Relaxed structures from a DFT study of B at the coincidence interface of Ir(111) with Si-terminated 3C-SiC(111)

They can include metastable forms and reference structures, such as a clean host or a free molecule. Learned potentials proposed many of the starting structures, and made any amorphous part.

A periodic cell (BC36Ir72Si36), relaxed in r2SCAN with the first 30 atoms held:
145
Lattice="8.1561 4.7089 0 -8.1561 4.7089 0 0 0 23.4848" pbc="T T T"
Si -2.705 1.571 20.454
Si -0.006 3.128 20.454
Si -2.704 4.687 20.454
Si 2.733 4.686 20.454
Si -5.423 6.28 20.454
Si 0.014 6.28 20.454
Si -2.725 7.837 20.454
Si 2.712 7.837 20.454
Si 0.015 9.395 20.454
C -1.805 3.129 20.968
C 3.632 3.129 20.968
C 0.914 7.838 20.968
C 0.914 1.559 21.086
C -4.524 4.698 21.055
C 0.914 4.698 21.055
C 6.351 4.698 21.055
C -1.805 6.268 21.086
C 3.632 6.268 21.086
Ir -0.452 0.756 23.014
Ir -4.537 3.143 23.014
Ir 0.901 3.143 23.014
Ir -5.864 5.487 23.014
Ir -3.17 5.465 23.014
Ir -0.427 5.487 23.014
Ir 2.267 5.465 23.014
Ir 5.011 5.487 23.014
Ir -1.818 7.852 23.014
Ir -1.805 3.129 23.057
Ir 3.632 3.129 23.057
Ir 0.914 7.838 23.057
Ir -3.172 2.337 1.731
Ir -0.433 2.34 1.734
Ir 2.264 2.334 1.732
Ir -7.248 4.712 1.733
Ir -4.522 4.696 1.675
Ir -1.812 4.711 1.733
Ir 0.912 4.701 1.675
Ir 3.628 4.711 1.732
Ir 6.347 4.695 1.675
Ir -0.453 7.043 1.733
Ir 2.283 7.048 1.732
Ir -3.152 7.051 1.734
Ir -1.804 1.558 3.919
Ir -5.882 3.916 3.918
Ir -3.172 3.916 3.921
Ir -0.443 3.917 3.915
Ir 2.271 3.914 3.918
Ir 4.997 3.919 3.921
Ir -4.522 6.265 3.916
Ir 0.916 6.261 3.922
Ir 3.632 6.269 3.948
Ir -0.449 8.624 3.916
Ir 0.914 1.559 3.954
Ir -1.805 6.268 3.953
Ir -0.457 0.781 6.126
Ir -4.522 3.133 6.147
Ir -1.835 3.146 6.12
Ir 0.926 3.136 6.126
Ir 3.662 3.148 6.121
Ir -5.881 5.472 6.127
Ir -3.173 5.496 6.148
Ir -0.45 5.471 6.146
Ir 2.27 5.482 6.147
Ir 4.997 5.482 6.147
Ir -1.789 7.84 6.147
Ir 0.917 7.804 6.12
Ir -0.497 2.384 8.322
Ir 2.332 2.373 8.324
Ir -7.244 4.635 8.321
Ir -3.17 2.348 8.368
Ir -4.516 4.701 8.37
Ir -1.797 4.702 8.365
Ir 0.912 4.705 8.369
Ir 3.641 4.706 8.367
Ir 6.349 4.694 8.369
Ir -3.164 7.047 8.366
Ir 2.277 7.045 8.367
Ir -0.449 7.059 8.367
B 0.911 1.557 9.528
Ir -1.861 1.565 10.611
Ir -5.856 3.861 10.61
Ir -0.425 3.872 10.586
Ir 5.022 3.865 10.604
Ir -3.136 3.966 10.604
Ir 2.306 3.964 10.611
Ir -4.571 6.274 10.588
Ir -1.803 6.269 10.569
Ir 0.857 6.268 10.604
Ir 3.635 6.27 10.557
Ir -0.417 8.664 10.586
Ir 0.914 1.558 11.422
Si -2.634 1.557 12.895
Si -5.465 3.196 12.896
Si 5.408 3.196 12.893
Si -2.75 4.632 12.893
Si 2.687 4.633 12.896
Si 0.086 6.267 12.893
Si -0.03 3.197 12.993
Si -5.35 6.267 12.993
Si -0.032 9.34 12.994
C -1.804 6.268 13.422
C 3.633 6.268 13.427
C -1.814 3.129 13.616
C 3.638 3.138 13.616
C -4.517 4.69 13.621
C 0.918 4.708 13.62
C 6.342 4.697 13.62
C 0.92 7.829 13.616
C 0.915 1.56 13.661
Si -1.804 6.268 15.402
Si 3.633 6.268 15.405
Si 0.914 1.559 15.493
Si -1.808 3.126 15.474
Si 3.632 3.133 15.475
Si -4.524 4.695 15.479
Si 0.918 4.7 15.479
Si 6.349 4.701 15.479
Si 0.919 7.837 15.475
C -0.902 1.562 16.093
C -3.621 3.118 16.066
C 1.824 3.131 16.093
C -6.336 4.694 16.093
C -0.905 4.705 16.061
C 4.531 4.707 16.066
C -3.608 6.271 16.061
C 1.832 6.27 16.066
C -0.9 7.829 16.061
Si -0.903 4.704 17.948
Si -3.611 6.27 17.948
Si -0.901 7.831 17.948
Si -0.901 1.561 17.964
Si -3.62 3.121 17.951
Si 1.823 3.13 17.964
Si -6.336 4.696 17.964
Si 4.533 4.705 17.951
Si 1.828 6.27 17.951
C 0.016 3.132 18.564
C -2.717 4.706 18.558
C 2.723 4.71 18.567
C -5.432 6.259 18.564
C 0.004 6.26 18.558
C 5.437 6.259 18.567
C -2.702 7.839 18.558
C 2.738 7.835 18.567
C 0.001 9.414 18.564

A slab (BC36Ir72Si36, net moment 8.7 μB), relaxed in r2SCAN with the first 30 atoms held:
145
Lattice="8.1561 4.7089 0 -8.1561 4.7089 0 0 0 34.1" pbc="T T F"
Si -2.704 1.57 14.015
Si -0.006 3.127 14.015
Si -2.704 4.686 14.015
Si 2.734 4.686 14.015
Si -5.423 6.279 14.015
Si 0.014 6.279 14.015
Si -2.725 7.836 14.015
Si 2.713 7.836 14.015
Si 0.015 9.395 14.015
C -1.805 3.128 14.529
C 3.633 3.128 14.529
C 0.914 7.837 14.529
C 0.914 1.558 14.646
C -4.523 4.697 14.616
C 0.914 4.697 14.616
C 6.351 4.697 14.616
C -1.805 6.267 14.646
C 3.633 6.267 14.646
Ir -0.451 0.755 16.574
Ir -4.536 3.142 16.574
Ir -1.805 3.128 16.617
Ir 0.901 3.142 16.574
Ir 3.633 3.128 16.617
Ir -5.864 5.487 16.574
Ir -3.17 5.464 16.574
Ir -0.426 5.486 16.574
Ir 2.267 5.464 16.574
Ir 5.011 5.486 16.574
Ir 0.914 7.837 16.617
Ir -1.818 7.851 16.574
Si 0.008 3.128 6.496
Si -2.711 4.698 6.496
Si 2.726 4.698 6.496
Si -5.43 6.267 6.496
Si 0.007 6.267 6.496
Si 5.445 6.266 6.496
Si -2.71 7.837 6.496
Si 2.727 7.837 6.496
Si 0.007 9.407 6.496
C 0.914 1.558 7.087
C -1.805 3.128 7.083
C 3.633 3.128 7.083
C -4.523 4.697 7.086
C 0.914 4.697 7.087
C 6.351 4.697 7.086
C -1.805 6.267 7.087
C 3.633 6.267 7.087
C 0.914 7.837 7.083
Si 0.914 1.558 8.994
Si -1.805 3.128 8.99
Si 3.633 3.128 8.99
Si -4.523 4.697 8.994
Si 0.914 4.698 8.994
Si 6.351 4.697 8.994
Si -1.805 6.267 8.994
Si 3.633 6.267 8.994
Si 0.914 7.837 8.99
C -0.9 1.56 9.598
C -3.614 3.128 9.598
C 1.823 3.128 9.598
C -6.337 4.695 9.598
C -0.9 4.695 9.598
C 4.538 4.695 9.598
C -3.619 6.269 9.598
C 1.819 6.269 9.598
C -0.896 7.837 9.598
Si -0.9 1.56 11.499
Si -3.615 3.128 11.5
Si 1.822 3.128 11.5
Si -6.337 4.696 11.5
Si -0.899 4.696 11.5
Si 4.538 4.696 11.5
Si -3.618 6.269 11.5
Si 1.819 6.269 11.5
Si -0.897 7.837 11.5
C 0.018 3.127 12.104
C -8.152 4.707 12.104
C -2.715 4.707 12.104
C 2.722 4.707 12.104
C -5.436 6.259 12.104
C 0.001 6.259 12.104
C 5.439 6.259 12.104
C -2.701 7.835 12.104
C 2.736 7.836 12.104
Ir -4.526 4.697 18.723
Ir 0.911 4.697 18.726
Ir 6.349 4.697 18.726
Ir -3.173 2.333 18.792
Ir -0.434 2.339 18.791
Ir 2.264 2.336 18.792
Ir -7.249 4.709 18.793
Ir -1.81 4.71 18.793
Ir 3.626 4.711 18.79
Ir -3.153 7.049 18.794
Ir -0.455 7.043 18.789
Ir 2.283 7.047 18.793
Ir -1.805 1.558 20.986
Ir 0.916 1.557 21.018
Ir -5.879 3.916 20.981
Ir -3.168 3.916 20.982
Ir -0.443 3.913 20.985
Ir 2.272 3.915 20.986
Ir 4.993 3.915 20.985
Ir -4.525 6.264 20.982
Ir -1.809 6.265 21.017
Ir 0.912 6.267 20.986
Ir 3.632 6.271 21.018
Ir -0.448 8.622 20.986
Ir -0.454 0.777 23.219
Ir -4.522 3.126 23.224
Ir -1.804 3.128 23.228
Ir 0.912 3.134 23.219
Ir 3.633 3.131 23.228
Ir -5.886 5.483 23.224
Ir -3.164 5.486 23.224
Ir -0.44 5.484 23.218
Ir 2.269 5.479 23.219
Ir 4.993 5.476 23.219
Ir -1.798 7.842 23.218
Ir 0.913 7.837 23.228
Ir -0.448 2.346 25.427
Ir 2.274 2.332 25.433
Ir -3.174 2.352 25.433
Ir -7.231 4.706 25.435
Ir -4.524 4.699 25.42
Ir -1.817 4.706 25.434
Ir 0.913 4.698 25.428
Ir 3.632 4.696 25.427
Ir 6.35 4.698 25.428
Ir -3.164 7.04 25.434
Ir -0.443 7.055 25.425
Ir 2.285 7.06 25.435
Ir -1.804 1.547 27.607
Ir 0.877 1.582 27.596
Ir -0.432 3.918 27.607
Ir 2.264 3.923 27.607
Ir 5.002 3.924 27.607
Ir 3.633 6.227 27.596
Ir -1.77 6.29 27.595
Ir 0.909 6.258 27.607
Ir -0.457 8.626 27.607
Ir -5.962 3.869 27.661
Ir -3.084 3.868 27.663
Ir -4.524 6.362 27.663
B -4.522 4.7 28.787

A slab (BC36Ir72Si36, net moment 5.7 μB), relaxed in r2SCAN with the first 30 atoms held:
145
Lattice="8.1561 4.7089 0 -8.1561 4.7089 0 0 0 34.1" pbc="T T F"
Si -2.704 1.57 14.015
Si -0.006 3.127 14.015
Si -2.704 4.686 14.015
Si 2.734 4.686 14.015
Si -5.423 6.279 14.015
Si 0.014 6.279 14.015
Si -2.725 7.836 14.015
Si 2.713 7.836 14.015
Si 0.015 9.395 14.015
C -1.805 3.128 14.529
C 3.633 3.128 14.529
C 0.914 7.837 14.529
C 0.914 1.558 14.646
C -4.523 4.697 14.616
C 0.914 4.697 14.616
C 6.351 4.697 14.616
C -1.805 6.267 14.646
C 3.633 6.267 14.646
Ir -0.451 0.755 16.574
Ir -4.536 3.142 16.574
Ir -1.805 3.128 16.617
Ir 0.901 3.142 16.574
Ir 3.633 3.128 16.617
Ir -5.864 5.487 16.574
Ir -3.17 5.464 16.574
Ir -0.426 5.486 16.574
Ir 2.267 5.464 16.574
Ir 5.011 5.486 16.574
Ir 0.914 7.837 16.617
Ir -1.818 7.851 16.574
B -4.523 4.697 5.537
Si 0.009 3.129 6.477
Si -5.397 3.184 6.498
Si -2.776 4.698 6.498
Si 2.724 4.698 6.477
Si -5.398 6.211 6.498
Si 0.008 6.265 6.477
Si 5.446 6.264 6.472
Si -2.709 7.839 6.472
Si 0.005 9.407 6.472
C 0.927 1.55 7.054
C -1.818 3.136 7.051
C 3.632 3.113 7.051
C 0.914 4.698 7.076
C 6.351 4.697 7.072
C -1.818 6.26 7.054
C 3.633 6.282 7.054
C 0.927 7.844 7.051
C -4.523 4.697 7.318
Si 0.92 1.553 8.98
Si -1.812 3.13 8.976
Si 3.634 3.121 8.976
Si 0.914 4.698 8.984
Si 6.351 4.698 8.979
Si -1.812 6.265 8.98
Si 3.634 6.275 8.98
Si 0.919 7.842 8.976
Si -4.523 4.698 9.102
C -0.899 1.562 9.58
C -3.607 3.116 9.63
C 1.824 3.126 9.587
C -6.352 4.695 9.63
C -0.902 4.695 9.587
C 4.535 4.695 9.58
C -3.612 6.282 9.63
C 1.82 6.271 9.587
C -0.895 7.835 9.58
Si -0.9 1.56 11.491
Si -3.609 3.118 11.514
Si 1.823 3.127 11.493
Si -6.349 4.696 11.514
Si -0.901 4.696 11.493
Si 4.538 4.696 11.491
Si -3.612 6.279 11.514
Si 1.82 6.27 11.493
Si -0.897 7.837 11.491
C 0.018 3.127 12.1
C -2.714 4.708 12.109
C 2.722 4.707 12.1
C 8.152 4.708 12.109
C -5.437 6.26 12.109
C 0.002 6.259 12.1
C 5.442 6.252 12.109
C -2.697 7.842 12.109
C 2.736 7.834 12.109
Ir -4.526 4.694 18.726
Ir 0.912 4.694 18.727
Ir 6.349 4.694 18.727
Ir -3.173 2.331 18.791
Ir -0.433 2.336 18.792
Ir 2.265 2.331 18.791
Ir -7.247 4.708 18.792
Ir -1.81 4.708 18.792
Ir 3.628 4.708 18.792
Ir -3.152 7.045 18.792
Ir -0.454 7.04 18.791
Ir 2.286 7.045 18.792
Ir -1.802 1.554 20.985
Ir 0.916 1.554 21.019
Ir -5.878 3.91 20.984
Ir -3.162 3.91 20.985
Ir -0.441 3.91 20.984
Ir 2.275 3.91 20.985
Ir 4.997 3.91 20.984
Ir -4.521 6.263 20.985
Ir -1.802 6.263 21.019
Ir 0.916 6.263 20.985
Ir 3.635 6.263 21.019
Ir -0.444 8.619 20.985
Ir -0.444 0.769 23.224
Ir -4.518 3.123 23.224
Ir -1.801 3.123 23.227
Ir 0.92 3.123 23.224
Ir 3.636 3.123 23.227
Ir -5.88 5.476 23.224
Ir -3.162 5.478 23.224
Ir -0.442 5.476 23.224
Ir 2.275 5.478 23.224
Ir 4.995 5.476 23.224
Ir -1.799 7.832 23.224
Ir 0.918 7.832 23.227
Ir -3.159 2.337 25.433
Ir -0.441 2.338 25.434
Ir 2.278 2.337 25.433
Ir -7.238 4.691 25.434
Ir -4.519 4.692 25.428
Ir -1.8 4.691 25.434
Ir 0.918 4.692 25.428
Ir 3.637 4.692 25.434
Ir 6.356 4.692 25.428
Ir -3.16 7.046 25.434
Ir -0.441 7.046 25.433
Ir 2.278 7.046 25.434
Ir -1.8 1.551 27.604
Ir 0.919 1.552 27.604
Ir -5.876 3.907 27.603
Ir -3.159 3.907 27.603
Ir -0.439 3.906 27.603
Ir 2.278 3.908 27.603
Ir 4.998 3.906 27.603
Ir -4.519 6.26 27.603
Ir -1.799 6.261 27.604
Ir 0.918 6.26 27.603
Ir 3.638 6.261 27.604
Ir -0.441 8.616 27.603

A slab (BC36Ir72Si36, net moment 8.7 μB), relaxed in r2SCAN with the first 30 atoms held:
145
Lattice="8.1561 4.7089 0 -8.1561 4.7089 0 0 0 34.1" pbc="T T F"
Si -2.704 1.57 14.015
Si -0.006 3.127 14.015
Si -2.704 4.686 14.015
Si 2.734 4.686 14.015
Si -5.423 6.279 14.015
Si 0.014 6.279 14.015
Si -2.725 7.836 14.015
Si 2.713 7.836 14.015
Si 0.015 9.395 14.015
C -1.805 3.128 14.529
C 3.633 3.128 14.529
C 0.914 7.837 14.529
C 0.914 1.558 14.646
C -4.523 4.697 14.616
C 0.914 4.697 14.616
C 6.351 4.697 14.616
C -1.805 6.267 14.646
C 3.633 6.267 14.646
Ir -0.451 0.755 16.574
Ir -4.536 3.142 16.574
Ir -1.805 3.128 16.617
Ir 0.901 3.142 16.574
Ir 3.633 3.128 16.617
Ir -5.864 5.487 16.574
Ir -3.17 5.464 16.574
Ir -0.426 5.486 16.574
Ir 2.267 5.464 16.574
Ir 5.011 5.486 16.574
Ir 0.914 7.837 16.617
Ir -1.818 7.851 16.574
Si 0.008 3.128 6.496
Si -2.711 4.698 6.496
Si 2.726 4.698 6.496
Si -5.43 6.267 6.496
Si 0.007 6.267 6.496
Si 5.445 6.266 6.496
Si -2.71 7.837 6.496
Si 2.727 7.837 6.496
Si 0.007 9.407 6.496
C 0.914 1.558 7.087
C -1.805 3.128 7.083
C 3.633 3.128 7.083
C -4.523 4.697 7.086
C 0.914 4.697 7.087
C 6.351 4.697 7.087
C -1.805 6.267 7.087
C 3.633 6.267 7.087
C 0.914 7.837 7.083
Si 0.914 1.558 8.994
Si -1.805 3.128 8.99
Si 3.633 3.128 8.99
Si -4.523 4.697 8.994
Si 0.914 4.697 8.994
Si 6.351 4.697 8.994
Si -1.805 6.267 8.994
Si 3.633 6.267 8.994
Si 0.914 7.837 8.99
C -0.9 1.56 9.598
C -3.614 3.128 9.598
C 1.823 3.128 9.598
C -6.337 4.695 9.598
C -0.9 4.695 9.598
C 4.538 4.695 9.598
C -3.619 6.269 9.598
C 1.819 6.269 9.598
C -0.896 7.837 9.598
Si -0.899 1.56 11.5
Si -3.615 3.128 11.5
Si 1.822 3.128 11.5
Si -6.337 4.696 11.5
Si -0.899 4.696 11.5
Si 4.538 4.696 11.5
Si -3.618 6.269 11.5
Si 1.819 6.269 11.5
Si -0.897 7.837 11.5
C 0.018 3.127 12.104
C -8.152 4.707 12.104
C -2.715 4.707 12.104
C 2.722 4.707 12.104
C -5.436 6.259 12.104
C 0.001 6.259 12.104
C 5.439 6.259 12.104
C -2.701 7.835 12.104
C 2.737 7.835 12.104
Ir -4.527 4.696 18.726
Ir 0.91 4.697 18.726
Ir 6.347 4.696 18.729
Ir -3.176 2.333 18.791
Ir -0.436 2.34 18.794
Ir 2.262 2.334 18.791
Ir -7.249 4.709 18.793
Ir -1.812 4.711 18.79
Ir 3.625 4.71 18.79
Ir -3.155 7.047 18.791
Ir -0.457 7.043 18.791
Ir 2.284 7.048 18.791
Ir -1.806 1.556 20.983
Ir 0.909 1.556 21.017
Ir -5.881 3.912 20.986
Ir -3.165 3.912 20.983
Ir -0.446 3.916 20.986
Ir 2.267 3.912 20.983
Ir 4.989 3.912 20.986
Ir -4.529 6.264 20.983
Ir -1.808 6.27 21.018
Ir 0.911 6.27 20.983
Ir 3.632 6.265 21.018
Ir -0.449 8.624 20.983
Ir -0.45 0.775 23.231
Ir -4.534 3.135 23.206
Ir -1.808 3.126 23.231
Ir 0.915 3.127 23.226
Ir 3.64 3.134 23.209
Ir -5.887 5.483 23.226
Ir -3.169 5.484 23.222
Ir -0.447 5.47 23.206
Ir 2.269 5.484 23.222
Ir 4.991 5.482 23.226
Ir -1.803 7.839 23.226
Ir 0.909 7.838 23.231
Ir -3.174 2.348 25.406
Ir -0.449 2.335 25.445
Ir 2.276 2.347 25.404
Ir -7.253 4.702 25.445
Ir -4.532 4.699 25.427
Ir -1.806 4.693 25.431
Ir 0.91 4.692 25.427
Ir 3.634 4.7 25.433
Ir 6.355 4.702 25.44
Ir -0.448 7.044 25.406
Ir -3.163 7.056 25.433
Ir 2.267 7.056 25.432
Ir -5.849 3.892 27.602
Ir -3.167 3.911 27.595
Ir 2.27 3.909 27.596
Ir 4.954 3.893 27.601
Ir -0.448 3.955 27.602
Ir -4.532 6.269 27.596
Ir -1.806 6.269 27.596
Ir 0.907 6.269 27.595
Ir 3.632 6.269 27.596
Ir -1.867 1.592 27.707
Ir 0.967 1.593 27.705
Ir -0.449 8.555 27.706
B -0.454 0.771 28.871
